Relaxed structures: Fm-3m CaF2(111) on F-43m AlP(111)B

4 cells of CaF2(111) on 4 of AlP(111)B, with [1-10] along [10-1]; the film is strained by +0.7% and +0.7% in the plane and −0.6% along its normal. The learned potential PET-MAD placed the film on the substrate, for up to three pairs of terminations. DFT then relaxed up to 6 Å on each side of the interface, with the rest of the substrate held and the rest of the film rigid, and the same atoms of each slab alone.

The interface (28 Al, 24 Ca, 48 F and 28 P atoms), relaxed in r2SCAN+rVV10:
128
Lattice="7.7267 0 0 -3.8633 6.6915 0 0 0 53.76" pbc="T T F"
Al 3.864 2.393 7.407
Al -2.07 5.498 7.408
Al 2.07 5.498 7.405
P 3.864 0.002 7.527
P 0.001 0.213 7.471
P -1.747 3.24 7.47
P 1.749 3.242 7.472
Al 0.004 0.006 9.847
Al -1.924 3.343 9.847
Al 1.93 3.344 9.848
Al 3.868 0 9.955
P 1.926 1.122 10.687
P 5.808 1.121 10.686
P 0.003 4.45 10.687
P 3.867 4.461 10.685
Al 1.932 1.115 13.047
Al 5.795 1.115 13.047
Al 0 4.461 13.047
Al 3.863 4.461 13.047
P 0 2.231 13.835
P 3.863 2.231 13.835
P -1.932 5.576 13.835
P 1.932 5.576 13.835
Al 0 2.231 16.201
Al 3.863 2.231 16.201
Al -1.932 5.576 16.201
Al 1.932 5.576 16.201
P 0 0 16.99
P 3.863 0 16.99
P -1.932 3.346 16.99
P 1.932 3.346 16.99
Al 0 0 19.356
Al 3.863 0 19.356
Al -1.932 3.346 19.356
Al 1.932 3.346 19.356
P 1.932 1.115 20.144
P 5.795 1.115 20.144
P 0 4.461 20.144
P 3.863 4.461 20.144
Al 1.947 1.123 22.516
Al 5.781 1.123 22.516
Al 3.864 4.444 22.516
Al 0 4.461 22.509
P 0.001 2.225 23.258
P -1.936 5.579 23.258
P 1.937 5.579 23.258
P 3.864 2.23 23.433
Al 0.001 2.104 25.603
Al -2.041 5.639 25.603
Al 2.042 5.639 25.603
Al 3.864 2.23 25.853
P -1.864 3.384 26.507
P 1.866 3.384 26.507
P 0.001 6.614 26.507
P 0.001 0 26.619
Al 0.001 4.461 27.368
F 0.001 4.46 29.098
F 1.958 1.128 29.339
F 5.772 1.128 29.339
F 3.865 4.432 29.339
Ca -3.862 6.69 29.847
Ca 3.865 0.095 30.036
Ca 2.017 3.296 30.035
Ca 5.713 3.296 30.035
F 0.002 2.345 30.727
F -1.83 5.517 30.727
F 1.833 5.517 30.727
F 3.865 2.229 30.841
F -3.862 6.69 32.205
F 3.865 0.022 32.342
F 1.953 3.333 32.342
F 5.777 3.333 32.342
Ca 0.002 2.225 33.065
Ca 3.865 2.229 33.138
Ca -1.933 5.577 33.065
Ca 1.937 5.577 33.065
F 0.002 4.46 33.837
F 1.911 1.101 33.852
F 5.819 1.101 33.852
F 3.865 4.485 33.852
F 0.002 2.229 35.417
F 3.865 2.229 35.417
F -1.93 5.575 35.417
F 1.933 5.575 35.417
Ca 1.933 1.114 36.188
Ca 5.797 1.114 36.188
Ca 0.002 4.46 36.188
Ca 3.865 4.46 36.188
F -1.93 3.344 36.959
F 1.933 3.344 36.959
F -3.862 6.69 36.959
F 0.002 6.69 36.959
F 1.933 1.114 38.53
F 5.797 1.114 38.53
F 0.002 4.46 38.53
F 3.865 4.46 38.53
Ca -1.93 3.344 39.301
Ca 1.933 3.344 39.301
Ca -3.862 6.69 39.301
Ca 0.002 6.69 39.301
F 0.002 2.229 40.073
F 3.865 2.229 40.073
F -1.93 5.575 40.073
F 1.933 5.575 40.073
F -1.93 3.343 41.645
F 1.934 3.343 41.645
F -3.861 6.689 41.645
F 0.002 6.689 41.645
Ca -0.002 2.228 42.421
Ca 3.862 2.228 42.421
Ca -1.933 5.574 42.421
Ca 1.93 5.574 42.421
F 1.934 1.113 43.193
F 5.798 1.113 43.193
F 0.003 4.459 43.193
F 3.866 4.459 43.193
F 0.007 2.229 44.738
F 3.871 2.229 44.738
F -1.924 5.575 44.738
F 1.939 5.575 44.738
Ca 1.936 1.112 45.517
Ca 5.8 1.112 45.517
Ca 0.004 4.458 45.517
Ca 3.868 4.458 45.517
F 0.007 0.001 46.314
F 3.87 0.001 46.314
F -1.925 3.347 46.314
F 1.939 3.347 46.314

The strained slab of Fm-3m CaF2(111) alone (24 Ca and 48 F atoms), relaxed in r2SCAN+rVV10:
72
Lattice="7.7267 0 0 -3.8633 6.6915 0 0 0 30.24" pbc="T T F"
F 1.937 1.113 6.574
F 5.8 1.113 6.574
F 0.005 4.459 6.573
F 3.869 4.459 6.573
Ca -1.927 3.344 7.355
Ca 1.936 3.344 7.355
Ca -3.859 6.689 7.355
Ca 0.005 6.689 7.355
F 0.005 2.229 8.133
F 3.868 2.229 8.133
F -1.927 5.574 8.133
F 1.937 5.574 8.133
F -1.928 3.344 9.677
F 1.936 3.344 9.677
F -3.859 6.69 9.676
F 0.004 6.69 9.677
Ca 0.004 2.228 10.453
Ca 3.867 2.228 10.453
Ca -1.928 5.574 10.453
Ca 1.935 5.574 10.453
F 1.935 1.113 11.224
F 5.798 1.113 11.224
F 0.004 4.459 11.224
F 3.867 4.459 11.224
F 0.003 2.229 12.792
F 3.866 2.229 12.792
F -1.929 5.575 12.792
F 1.934 5.575 12.792
Ca 1.934 1.114 13.563
Ca 5.798 1.114 13.563
Ca 0.002 4.459 13.563
Ca 3.866 4.459 13.563
F -1.929 3.344 14.334
F 1.934 3.344 14.334
F -3.861 6.69 14.334
F 0.003 6.69 14.334
F 1.934 1.114 15.905
F 5.798 1.114 15.905
F 0.002 4.459 15.905
F 3.866 4.459 15.905
Ca -1.929 3.344 16.677
Ca 1.934 3.344 16.677
Ca -3.861 6.69 16.677
Ca 0.003 6.69 16.677
F 0.003 2.229 17.448
F 3.866 2.229 17.448
F -1.929 5.575 17.448
F 1.934 5.575 17.448
F -1.929 3.342 19.021
F 1.935 3.342 19.021
F -3.86 6.688 19.021
F 0.003 6.688 19.021
Ca -0.001 2.228 19.796
Ca 3.863 2.228 19.796
Ca -1.933 5.574 19.796
Ca 1.931 5.574 19.796
F 1.935 1.113 20.568
F 5.799 1.113 20.568
F 0.004 4.459 20.568
F 3.867 4.459 20.568
F 0.008 2.229 22.114
F 3.871 2.229 22.114
F -1.924 5.575 22.114
F 1.94 5.575 22.114
Ca 1.937 1.112 22.892
Ca 5.8 1.112 22.892
Ca 0.005 4.458 22.892
Ca 3.869 4.458 22.892
F 0.008 0.001 23.689
F 3.871 0.001 23.689
F -1.924 3.346 23.689
F 1.94 3.346 23.689

The interface (28 Al, 24 Ca, 48 F and 28 P atoms), relaxed in r2SCAN+rVV10:
128
Lattice="7.7267 0 0 -3.8633 6.6915 0 0 0 56" pbc="T T F"
P 0.004 4.456 7.395
Al 1.579 3.549 9.091
Al -1.574 3.55 9.085
Al 0.003 6.277 9.085
Al 0.002 0.003 9.616
P 2 1.153 9.757
P 5.73 1.154 9.755
P 3.866 4.387 9.754
P 0.002 4.46 10.53
Al 3.864 4.434 12.25
Al 1.956 1.13 12.252
Al 5.772 1.129 12.251
Al 0.001 4.46 12.726
P 0 2.231 13.142
P 3.863 2.231 13.142
P -1.932 5.576 13.142
P 1.932 5.576 13.142
Al 0 2.231 15.508
Al 3.863 2.231 15.508
Al -1.932 5.576 15.508
Al 1.932 5.576 15.508
P 0 0 16.296
P 3.863 0 16.296
P -1.932 3.346 16.296
P 1.932 3.346 16.296
Al 0 0 18.662
Al 3.863 0 18.662
Al -1.932 3.346 18.662
Al 1.932 3.346 18.662
P 1.932 1.115 19.451
P 5.795 1.115 19.451
P 0 4.461 19.451
P 3.863 4.461 19.451
Al 1.932 1.115 21.817
Al 5.795 1.115 21.817
Al 0 4.461 21.817
Al 3.863 4.461 21.817
P 0 2.231 22.605
P 3.863 2.231 22.605
P -1.932 5.576 22.605
P 1.932 5.576 22.605
Al -0.004 2.211 24.97
Al 3.861 2.229 24.989
Al -1.95 5.584 24.97
Al 1.943 5.583 24.97
P 3.859 6.69 25.719
P -1.903 3.363 25.775
P 1.896 3.362 25.773
P -0.004 6.653 25.775
Al 3.856 0.472 28.083
Al 2.335 3.107 28.081
Al 5.378 3.107 28.082
Al 3.857 6.689 28.075
P 1.869 1.081 29.036
P 5.844 1.081 29.035
P 3.856 4.523 29.036
F 3.854 2.22 31.525
F -0.009 2.275 31.473
F -1.892 5.537 31.472
F 1.873 5.537 31.471
Ca 1.93 1.108 32.257
Ca 5.778 1.108 32.257
Ca -0.01 4.45 32.329
Ca 3.854 4.441 32.257
F 3.853 6.68 33.001
F 1.924 3.334 33.059
F 5.784 3.333 33.059
F -0.009 6.682 33.059
F 1.915 1.1 34.587
F 5.791 1.1 34.587
F -0.01 4.449 34.618
F 3.853 4.457 34.587
Ca 1.925 3.332 35.372
Ca 5.781 3.332 35.372
Ca -0.01 6.684 35.372
Ca 3.853 6.68 35.357
F -0.01 2.216 36.136
F 3.853 2.219 36.134
F -1.944 5.566 36.136
F 1.924 5.566 36.136
F 1.921 3.334 37.702
F 5.785 3.334 37.702
F -0.01 6.679 37.702
F 3.853 6.679 37.702
Ca -0.01 2.219 38.473
Ca 3.853 2.219 38.473
Ca -1.942 5.564 38.473
Ca 1.922 5.564 38.473
F 1.922 1.103 39.244
F 5.785 1.103 39.244
F -0.01 4.449 39.244
F 3.853 4.449 39.244
F -0.01 2.219 40.815
F 3.853 2.219 40.815
F -1.942 5.564 40.815
F 1.922 5.564 40.815
Ca 1.922 1.103 41.586
Ca 5.785 1.103 41.586
Ca -0.01 4.449 41.586
Ca 3.853 4.449 41.586
F 1.922 3.334 42.358
F 5.785 3.334 42.358
F -0.01 6.679 42.358
F 3.853 6.679 42.358
F 1.922 1.102 43.93
F 5.785 1.102 43.93
F -0.01 4.447 43.93
F 3.854 4.447 43.93
Ca 1.918 3.333 44.706
Ca 5.782 3.333 44.706
Ca -0.013 6.679 44.706
Ca 3.85 6.679 44.706
F -0.009 2.218 45.477
F 3.854 2.218 45.477
F -1.941 5.564 45.477
F 1.922 5.564 45.477
F 1.927 3.334 47.023
F 5.79 3.334 47.023
F -0.005 6.68 47.023
F 3.859 6.68 47.023
Ca -0.007 2.217 47.802
Ca 3.856 2.217 47.802
Ca -1.939 5.562 47.802
Ca 1.924 5.562 47.802
F 1.927 1.106 48.599
F 5.79 1.106 48.599
F -0.005 4.451 48.599
F 3.858 4.451 48.599
